Relaxed structures: Sr2Ru4Si2AsP

A uniaxial stress strained Sr2Ru4Si2AsP along [010]. Positive strain is tensile. Indices refer to the conventional cell of the ordered crystal (Amm2). On the tetragonal axes of the simpler crystal in which As and P aren't told apart, [010] is of the type <110>. The atoms and the rest of the lattice relaxed, so that the only stress is the imposed one.

Sr2Ru4Si2AsP (Amm2), relaxed in PBEsol (our DFT code):
{"group": "Amm2", "cell": {"a": 5.882, "b": 5.879, "c": 10.251}, "sites": [["As", "2b", 0.5, 0, 0.8721], ["P", "2a", 0, 0, 0.3565], ["Ru", "8f", 0.2462, 0.2478, 0.2537], ["Si", "2a", 0, 0, 0.6434], ["Si", "2b", 0.5, 0, 0.1476], ["Sr", "2a", 0, 0, 0.0019], ["Sr", "2b", 0.5, 0, 0.5022]]}

Sr2Ru4Si2AsP (Amm2), relaxed in AM05 (VASP):
{"group": "Amm2", "cell": {"a": 5.879, "b": 5.875, "c": 10.261}, "sites": [["As", "2b", 0.5, 0, 0.8717], ["P", "2a", 0, 0, 0.3565], ["Ru", "8f", 0.2462, 0.2477, 0.2537], ["Si", "2a", 0, 0, 0.6435], ["Si", "2b", 0.5, 0, 0.1474], ["Sr", "2a", 0, 0, 0.002], ["Sr", "2b", 0.5, 0, 0.5023]]}

Sr2Ru4Si2AsP (Amm2), relaxed in r2SCAN+D3(BJ) (our DFT code):
{"group": "Amm2", "cell": {"a": 5.893, "b": 5.889, "c": 10.329}, "sites": [["As", "2b", 0.5, 0, 0.8708], ["P", "2a", 0, 0, 0.3545], ["Ru", "8f", 0.2463, 0.2477, 0.2534], ["Si", "2a", 0, 0, 0.6462], ["Si", "2b", 0.5, 0, 0.1495], ["Sr", "2a", 0, 0, 0.0017], ["Sr", "2b", 0.5, 0, 0.5021]]}

Sr2Ru4Si2AsP (Amm2), relaxed in mBEEF (VASP):
{"group": "Amm2", "cell": {"a": 5.884, "b": 5.884, "c": 10.598}, "sites": [["As", "2b", 0.5, 0, 0.1348], ["P", "2a", 0, 0, 0.6497], ["Ru", "8f", 0.2472, 0.2473, 0.7465], ["Si", "2a", 0, 0, 0.348], ["Si", "2b", 0.5, 0, 0.8473], ["Sr", "2a", 0, 0, 0.9981], ["Sr", "2b", 0.5, 0, 0.4976]]}

Sr2Ru4Si2AsP (Amm2), -1% uniaxial strain along [010], relaxed in r2SCAN (our DFT code):
{"group": "Amm2", "cell": {"a": 5.919, "b": 5.852, "c": 10.569}, "sites": [["As", "2b", 0.5, 0, 0.8691], ["P", "2a", 0, 0, 0.3514], ["Ru", "8f", 0.2466, 0.2479, 0.2534], ["Si", "2a", 0, 0, 0.649], ["Si", "2b", 0.5, 0, 0.1518], ["Sr", "2a", 0, 0, 0.0016], ["Sr", "2b", 0.5, 0, 0.502]]}

Sr2Ru4Si2AsP (Amm2), -1% uniaxial strain along [010], relaxed in PBEsol (our DFT code):
{"group": "Amm2", "cell": {"a": 5.888, "b": 5.82, "c": 10.295}, "sites": [["As", "2b", 0.5, 0, 0.8727], ["P", "2a", 0, 0, 0.3568], ["Ru", "8f", 0.2462, 0.2482, 0.2537], ["Si", "2a", 0, 0, 0.6428], ["Si", "2b", 0.5, 0, 0.1475], ["Sr", "2a", 0, 0, 0.0017], ["Sr", "2b", 0.5, 0, 0.5021]]}

Sr2Ru4Si2AsP (Amm2), -1% uniaxial strain along [010], relaxed in AM05 (VASP):
{"group": "Amm2", "cell": {"a": 5.885, "b": 5.816, "c": 10.305}, "sites": [["As", "2b", 0.5, 0, 0.8723], ["P", "2a", 0, 0, 0.3568], ["Ru", "8f", 0.2462, 0.2481, 0.2538], ["Si", "2a", 0, 0, 0.6428], ["Si", "2b", 0.5, 0, 0.1473], ["Sr", "2a", 0, 0, 0.0019], ["Sr", "2b", 0.5, 0, 0.5022]]}

Sr2Ru4Si2AsP (Amm2), -1% uniaxial strain along [010], relaxed in r2SCAN+D3(BJ) (our DFT code):
{"group": "Amm2", "cell": {"a": 5.897, "b": 5.831, "c": 10.38}, "sites": [["As", "2b", 0.5, 0, 0.1287], ["P", "2a", 0, 0, 0.6453], ["Ru", "8f", 0.2463, 0.2481, 0.7466], ["Si", "2a", 0, 0, 0.3543], ["Si", "2b", 0.5, 0, 0.8505], ["Sr", "2a", 0, 0, 0.9984], ["Sr", "2b", 0.5, 0, 0.498]]}

Sr2Ru4Si2AsP (Amm2), -1% uniaxial strain along [010], relaxed in mBEEF (VASP):
{"group": "Amm2", "cell": {"a": 5.889, "b": 5.826, "c": 10.648}, "sites": [["As", "2b", 0.5, 0, 0.1343], ["P", "2a", 0, 0, 0.6494], ["Ru", "8f", 0.2472, 0.2477, 0.7465], ["Si", "2a", 0, 0, 0.3486], ["Si", "2b", 0.5, 0, 0.8473], ["Sr", "2a", 0, 0, 0.9982], ["Sr", "2b", 0.5, 0, 0.4977]]}

Sr2Ru4Si2AsP (Amm2), -2% uniaxial strain along [010], relaxed in r2SCAN (our DFT code):
{"group": "Amm2", "cell": {"a": 5.923, "b": 5.793, "c": 10.628}, "sites": [["As", "2b", 0.5, 0, 0.8696], ["P", "2a", 0, 0, 0.3517], ["Ru", "8f", 0.2466, 0.2484, 0.2534], ["Si", "2a", 0, 0, 0.6484], ["Si", "2b", 0.5, 0, 0.1519], ["Sr", "2a", 0, 0, 0.0015], ["Sr", "2b", 0.5, 0, 0.5019]]}

Sr2Ru4Si2AsP (Amm2), -2% uniaxial strain along [010], relaxed in PBEsol (our DFT code):
{"group": "Amm2", "cell": {"a": 5.894, "b": 5.761, "c": 10.343}, "sites": [["As", "2b", 0.5, 0, 0.8733], ["P", "2a", 0, 0, 0.357], ["Ru", "8f", 0.2461, 0.2485, 0.2537], ["Si", "2a", 0, 0, 0.6422], ["Si", "2b", 0.5, 0, 0.1474], ["Sr", "2a", 0, 0, 0.0016], ["Sr", "2b", 0.5, 0, 0.502]]}

Sr2Ru4Si2AsP (Amm2), -2% uniaxial strain along [010], relaxed in AM05 (VASP):
{"group": "Amm2", "cell": {"a": 5.89, "b": 5.758, "c": 10.354}, "sites": [["As", "2b", 0.5, 0, 0.1271], ["P", "2a", 0, 0, 0.6429], ["Ru", "8f", 0.2461, 0.2485, 0.7462], ["Si", "2a", 0, 0, 0.3578], ["Si", "2b", 0.5, 0, 0.8528], ["Sr", "2a", 0, 0, 0.9982], ["Sr", "2b", 0.5, 0, 0.4978]]}

Sr2Ru4Si2AsP (Amm2), -2% uniaxial strain along [010], relaxed in r2SCAN+D3(BJ) (our DFT code):
{"group": "Amm2", "cell": {"a": 5.901, "b": 5.772, "c": 10.437}, "sites": [["As", "2b", 0.5, 0, 0.1282], ["P", "2a", 0, 0, 0.6451], ["Ru", "8f", 0.2463, 0.2485, 0.7466], ["Si", "2a", 0, 0, 0.3549], ["Si", "2b", 0.5, 0, 0.8505], ["Sr", "2a", 0, 0, 0.9985], ["Sr", "2b", 0.5, 0, 0.4981]]}

Sr2Ru4Si2AsP (Amm2), -2% uniaxial strain along [010], relaxed in mBEEF (VASP):
{"group": "Amm2", "cell": {"a": 5.894, "b": 5.767, "c": 10.703}, "sites": [["As", "2b", 0.5, 0, 0.8662], ["P", "2a", 0, 0, 0.351], ["Ru", "8f", 0.2471, 0.248, 0.2535], ["Si", "2a", 0, 0, 0.6507], ["Si", "2b", 0.5, 0, 0.1527], ["Sr", "2a", 0, 0, 0.0016], ["Sr", "2b", 0.5, 0, 0.5022]]}

Sr2Ru4Si2AsP (Amm2), -3% uniaxial strain along [010], relaxed in r2SCAN (our DFT code):
{"group": "Amm2", "cell": {"a": 5.926, "b": 5.734, "c": 10.699}, "sites": [["As", "2b", 0.5, 0, 0.87], ["P", "2a", 0, 0, 0.3519], ["Ru", "8f", 0.2465, 0.2488, 0.2534], ["Si", "2a", 0, 0, 0.6478], ["Si", "2b", 0.5, 0, 0.1521], ["Sr", "2a", 0, 0, 0.0013], ["Sr", "2b", 0.5, 0, 0.5018]]}

Sr2Ru4Si2AsP (Amm2), -3% uniaxial strain along [010], relaxed in PBEsol (our DFT code):
{"group": "Amm2", "cell": {"a": 5.899, "b": 5.702, "c": 10.399}, "sites": [["As", "2b", 0.5, 0, 0.1262], ["P", "2a", 0, 0, 0.6427], ["Ru", "8f", 0.246, 0.2489, 0.7463], ["Si", "2a", 0, 0, 0.3584], ["Si", "2b", 0.5, 0, 0.8526], ["Sr", "2a", 0, 0, 0.9985], ["Sr", "2b", 0.5, 0, 0.498]]}

Sr2Ru4Si2AsP (Amm2), -3% uniaxial strain along [010], relaxed in AM05 (VASP):
{"group": "Amm2", "cell": {"a": 5.894, "b": 5.699, "c": 10.41}, "sites": [["As", "2b", 0.5, 0, 0.8735], ["P", "2a", 0, 0, 0.3573], ["Ru", "8f", 0.246, 0.2489, 0.2538], ["Si", "2a", 0, 0, 0.6416], ["Si", "2b", 0.5, 0, 0.1472], ["Sr", "2a", 0, 0, 0.0016], ["Sr", "2b", 0.5, 0, 0.5021]]}

Sr2Ru4Si2AsP (Amm2), -3% uniaxial strain along [010], relaxed in r2SCAN+D3(BJ) (our DFT code):
{"group": "Amm2", "cell": {"a": 5.905, "b": 5.713, "c": 10.501}, "sites": [["As", "2b", 0.5, 0, 0.1277], ["P", "2a", 0, 0, 0.6449], ["Ru", "8f", 0.2462, 0.2488, 0.7466], ["Si", "2a", 0, 0, 0.3553], ["Si", "2b", 0.5, 0, 0.8505], ["Sr", "2a", 0, 0, 0.9987], ["Sr", "2b", 0.5, 0, 0.4981]]}

Sr2Ru4Si2AsP (Amm2), -3% uniaxial strain along [010], relaxed in mBEEF (VASP):
{"group": "Amm2", "cell": {"a": 5.898, "b": 5.708, "c": 10.772}, "sites": [["As", "2b", 0.5, 0, 0.8666], ["P", "2a", 0, 0, 0.3513], ["Ru", "8f", 0.2469, 0.2484, 0.2535], ["Si", "2a", 0, 0, 0.65], ["Si", "2b", 0.5, 0, 0.1528], ["Sr", "2a", 0, 0, 0.0014], ["Sr", "2b", 0.5, 0, 0.5021]]}

Sr2Ru4Si2AsP (Amm2), -3% uniaxial strain along [010], relaxed in HSE06 (our DFT code):
{"group": "Amm2", "cell": {"a": 5.927, "b": 5.73, "c": 10.529}, "sites": [["As", "2b", 0.5, 0, 0.8684], ["P", "2a", 0, 0, 0.3497], ["Ru", "8f", 0.2465, 0.2486, 0.2536], ["Si", "2a", 0, 0, 0.6493], ["Si", "2b", 0.5, 0, 0.1528], ["Sr", "2a", 0, 0, 0.0017], ["Sr", "2b", 0.5, 0, 0.5023]]}

Sr2Ru4Si2AsP (Amm2), -3% uniaxial strain along [010], other dimensions held, relaxed in r2SCAN (our DFT code):
{"group": "Amm2", "cell": {"a": 5.913, "b": 5.734, "c": 10.52}, "sites": [["As", "2b", 0.5, 0, 0.8716], ["P", "2a", 0, 0, 0.3542], ["Ru", "8f", 0.2463, 0.2487, 0.2534], ["Si", "2a", 0, 0, 0.6456], ["Si", "2b", 0.5, 0, 0.1501], ["Sr", "2a", 0, 0, 0.0014], ["Sr", "2b", 0.5, 0, 0.5019]]}

Sr2Ru4Si2AsP (Amm2), -3% uniaxial strain along [010], other dimensions held, relaxed in PBEsol (our DFT code):
{"group": "Amm2", "cell": {"a": 5.882, "b": 5.702, "c": 10.251}, "sites": [["As", "2b", 0.5, 0, 0.1249], ["P", "2a", 0, 0, 0.6405], ["Ru", "8f", 0.2458, 0.2489, 0.7463], ["Si", "2a", 0, 0, 0.3607], ["Si", "2b", 0.5, 0, 0.854], ["Sr", "2a", 0, 0, 0.9984], ["Sr", "2b", 0.5, 0, 0.498]]}

Sr2Ru4Si2AsP (Amm2), -3% uniaxial strain along [010], other dimensions held, relaxed in AM05 (VASP):
{"group": "Amm2", "cell": {"a": 5.879, "b": 5.699, "c": 10.262}, "sites": [["As", "2b", 0.5, 0, 0.1253], ["P", "2a", 0, 0, 0.6404], ["Ru", "8f", 0.2457, 0.2488, 0.7462], ["Si", "2a", 0, 0, 0.3607], ["Si", "2b", 0.5, 0, 0.8542], ["Sr", "2a", 0, 0, 0.9983], ["Sr", "2b", 0.5, 0, 0.4979]]}

Sr2Ru4Si2AsP (Amm2), -3% uniaxial strain along [010], other dimensions held, relaxed in r2SCAN+D3(BJ) (our DFT code):
{"group": "Amm2", "cell": {"a": 5.892, "b": 5.713, "c": 10.329}, "sites": [["As", "2b", 0.5, 0, 0.1263], ["P", "2a", 0, 0, 0.6426], ["Ru", "8f", 0.246, 0.2488, 0.7466], ["Si", "2a", 0, 0, 0.3577], ["Si", "2b", 0.5, 0, 0.8521], ["Sr", "2a", 0, 0, 0.9986], ["Sr", "2b", 0.5, 0, 0.4981]]}

Sr2Ru4Si2AsP (Amm2), -3% uniaxial strain along [010], other dimensions held, relaxed in mBEEF (VASP):
{"group": "Amm2", "cell": {"a": 5.884, "b": 5.708, "c": 10.594}, "sites": [["As", "2b", 0.5, 0, 0.8684], ["P", "2a", 0, 0, 0.3537], ["Ru", "8f", 0.2469, 0.2483, 0.2535], ["Si", "2a", 0, 0, 0.648], ["Si", "2b", 0.5, 0, 0.1506], ["Sr", "2a", 0, 0, 0.0015], ["Sr", "2b", 0.5, 0, 0.5022]]}
